Relaxed structures: I41/amd Sn(100) on Pnma LaLuO3(100)

5 cells of Sn(100) on 2 of LaLuO3(100), with [010] along [001]; the film is strained by +4.2% and −1.0% in the plane and −1.4% along its normal. The learned potential PET-MAD placed the film on the substrate, for up to three pairs of terminations. DFT then relaxed up to 6 Å on each side of the interface, with the rest of the substrate held and the rest of the film rigid, and the same atoms of each slab alone.

The interface (La28Lu28O84Sn40), relaxed in r2SCAN+rVV10:
180
Lattice="5.7778 0 0 0 16.5904 0 0 0 44.8" pbc="T T F"
O 3.693 0.135 7.16
O 3.691 4.013 7.161
O 3.693 8.43 7.16
O 3.691 12.308 7.161
O 0.62 2.074 7.705
O 0.62 10.369 7.705
La 2.971 6.224 7.803
La 2.971 14.519 7.803
Lu 5.632 0.097 8.058
Lu 5.629 4.053 8.056
Lu 5.632 8.392 8.058
Lu 5.629 12.348 8.056
La 2.863 2.076 8.163
O 5.24 6.221 8.212
La 2.863 10.371 8.163
O 5.24 14.517 8.212
O 1.671 4.697 9.198
O 1.673 7.745 9.197
O 1.671 12.993 9.198
O 1.673 16.04 9.197
O 4.712 0.478 9.882
O 4.71 3.668 9.881
O 4.712 8.773 9.882
O 4.71 11.963 9.881
O 2.211 2.074 10.665
La 0.128 6.221 10.65
O 2.211 10.37 10.665
La 0.128 14.516 10.65
Lu 2.869 0.005 10.962
Lu 2.869 4.143 10.963
Lu 2.869 8.3 10.962
Lu 2.869 12.438 10.963
O 3.552 6.222 11.218
O 3.552 14.517 11.218
La 5.707 2.074 11.323
La 5.707 10.369 11.323
O 1.131 4.659 12.17
O 1.131 7.784 12.17
O 1.131 12.954 12.17
O 1.131 16.079 12.17
O 4.02 0.511 12.798
O 4.02 3.636 12.798
O 4.02 8.807 12.798
O 4.02 11.931 12.798
O 0.673 2.074 13.692
La 2.809 6.221 13.684
O 0.673 10.369 13.692
La 2.809 14.517 13.684
Lu 0 0 13.973
Lu 0 4.148 13.973
Lu 0 8.295 13.973
Lu 0 12.443 13.973
La 2.969 2.074 14.262
O 5.105 6.221 14.255
La 2.969 10.369 14.262
O 5.105 14.517 14.255
O 1.758 4.659 15.148
O 1.758 7.784 15.148
O 1.758 12.954 15.148
O 1.758 16.079 15.148
O 4.647 0.511 15.776
O 4.647 3.636 15.776
O 4.647 8.807 15.776
O 4.647 11.931 15.776
O 2.216 2.074 16.67
La 0.08 6.221 16.662
O 2.216 10.369 16.67
La 0.08 14.517 16.662
Lu 2.889 0 16.951
Lu 2.889 4.148 16.951
Lu 2.889 8.295 16.951
Lu 2.889 12.443 16.951
La 5.698 2.074 17.24
O 3.562 6.221 17.233
La 5.698 10.369 17.24
O 3.562 14.517 17.233
O 1.131 4.659 18.126
O 1.131 7.784 18.126
O 1.131 12.954 18.126
O 1.131 16.079 18.126
O 4.02 0.511 18.754
O 4.02 3.636 18.754
O 4.02 8.807 18.754
O 4.02 11.931 18.754
O 0.673 2.074 19.648
La 2.809 6.221 19.64
O 0.673 10.369 19.648
La 2.809 14.517 19.64
Lu 0 0 19.929
Lu 0 4.148 19.929
Lu 0 8.295 19.929
Lu 0 12.443 19.929
La 2.969 2.074 20.218
O 5.105 6.221 20.211
La 2.969 10.369 20.218
O 5.105 14.517 20.211
O 1.758 4.659 21.104
O 1.758 7.784 21.104
O 1.758 12.954 21.104
O 1.758 16.079 21.104
O 4.636 0.51 21.711
O 4.636 3.645 21.716
O 4.642 8.792 21.738
O 4.638 11.93 21.727
O 2.237 2.074 22.649
La 0.056 6.231 22.635
O 2.225 10.366 22.642
La 0.063 14.511 22.631
Lu 2.895 0.006 22.886
Lu 2.892 4.142 22.889
Lu 2.885 8.308 22.911
Lu 2.89 12.426 22.904
La 5.688 2.077 23.184
O 3.516 6.226 23.157
La 5.688 10.364 23.214
O 3.518 14.51 23.161
O 1.116 4.612 24.05
O 1.093 12.876 24.029
O 1.119 16.13 24.034
O 1.094 7.856 24.062
O 4.062 0.512 24.692
O 4.052 3.642 24.7
O 4.034 11.917 24.738
O 4.018 8.807 24.757
O 0.596 2.075 25.544
La 2.887 6.189 25.554
O 0.61 10.365 25.598
La 2.914 14.543 25.558
Lu 0.065 4.194 25.838
Lu 0.061 12.51 25.832
O 5.179 14.526 25.826
Lu 0.071 16.54 25.818
O 5.157 6.211 25.857
Lu 0.048 8.232 25.87
La 2.858 2.07 26.082
La 2.845 10.376 26.164
O 1.982 4.36 26.806
O 1.973 12.737 26.794
O 1.999 16.415 26.763
O 1.94 7.949 26.876
Sn 4.829 3.064 28.866
Sn 1.909 7.139 28.896
Sn 4.865 9.635 28.867
Sn 1.901 13.289 28.914
Sn 4.797 0.054 29.022
Sn 1.936 3.937 28.984
Sn 4.779 12.654 29.002
Sn 1.917 16.29 28.955
Sn 4.803 6.32 29.054
Sn 1.943 10.212 29.708
Sn 4.817 2.323 31.711
Sn 1.927 1.577 31.776
Sn 4.805 8.967 31.751
Sn 4.816 12.208 31.844
Sn 4.819 15.667 31.786
Sn 1.924 4.958 31.909
Sn 4.811 5.671 31.874
Sn 1.915 8.013 31.894
Sn 1.929 14.962 31.981
Sn 1.927 11.901 32.096
Sn 1.929 0.681 34.744
Sn 4.813 3.276 34.743
Sn 1.929 3.999 34.744
Sn 4.813 6.594 34.743
Sn 1.929 7.317 34.744
Sn 4.813 9.912 34.743
Sn 1.929 10.635 34.744
Sn 4.813 13.23 34.743
Sn 1.929 13.953 34.744
Sn 4.813 16.548 34.743
Sn 1.92 1.525 37.597
Sn 4.81 2.447 37.601
Sn 1.92 4.844 37.597
Sn 4.81 5.765 37.601
Sn 1.92 8.162 37.597
Sn 4.81 9.083 37.601
Sn 1.92 11.48 37.597
Sn 4.81 12.401 37.601
Sn 1.92 14.798 37.597
Sn 4.81 15.719 37.601

The strained slab of I41/amd Sn(100) alone (Sn40), relaxed in r2SCAN+rVV10:
40
Lattice="5.7778 0 0 0 16.5904 0 0 0 21.6" pbc="T T F"
Sn 4.816 0.407 6.609
Sn 1.93 3.55 6.616
Sn 1.93 6.603 6.626
Sn 4.819 13.932 6.63
Sn 4.82 7.166 6.673
Sn 4.821 10.179 6.67
Sn 1.931 10.348 6.708
Sn 1.931 13.367 6.669
Sn 1.927 0.251 6.869
Sn 4.819 3.669 6.866
Sn 1.931 8.311 9.193
Sn 4.819 12.208 9.182
Sn 1.93 5.002 9.332
Sn 4.819 5.647 9.317
Sn 1.929 14.886 9.32
Sn 4.819 15.537 9.329
Sn 1.93 1.871 9.382
Sn 4.819 2.071 9.389
Sn 4.82 8.829 9.379
Sn 1.93 11.724 9.398
Sn 1.935 0.67 12.221
Sn 4.819 3.266 12.22
Sn 1.935 3.988 12.221
Sn 4.819 6.584 12.22
Sn 1.935 7.306 12.221
Sn 4.819 9.902 12.22
Sn 1.935 10.625 12.221
Sn 4.819 13.22 12.22
Sn 1.935 13.943 12.221
Sn 4.819 16.538 12.22
Sn 1.926 1.515 15.074
Sn 4.816 2.437 15.078
Sn 1.926 4.833 15.074
Sn 4.816 5.755 15.078
Sn 1.926 8.151 15.074
Sn 4.816 9.073 15.078
Sn 1.926 11.469 15.074
Sn 4.816 12.391 15.078
Sn 1.926 14.787 15.074
Sn 4.816 15.709 15.078
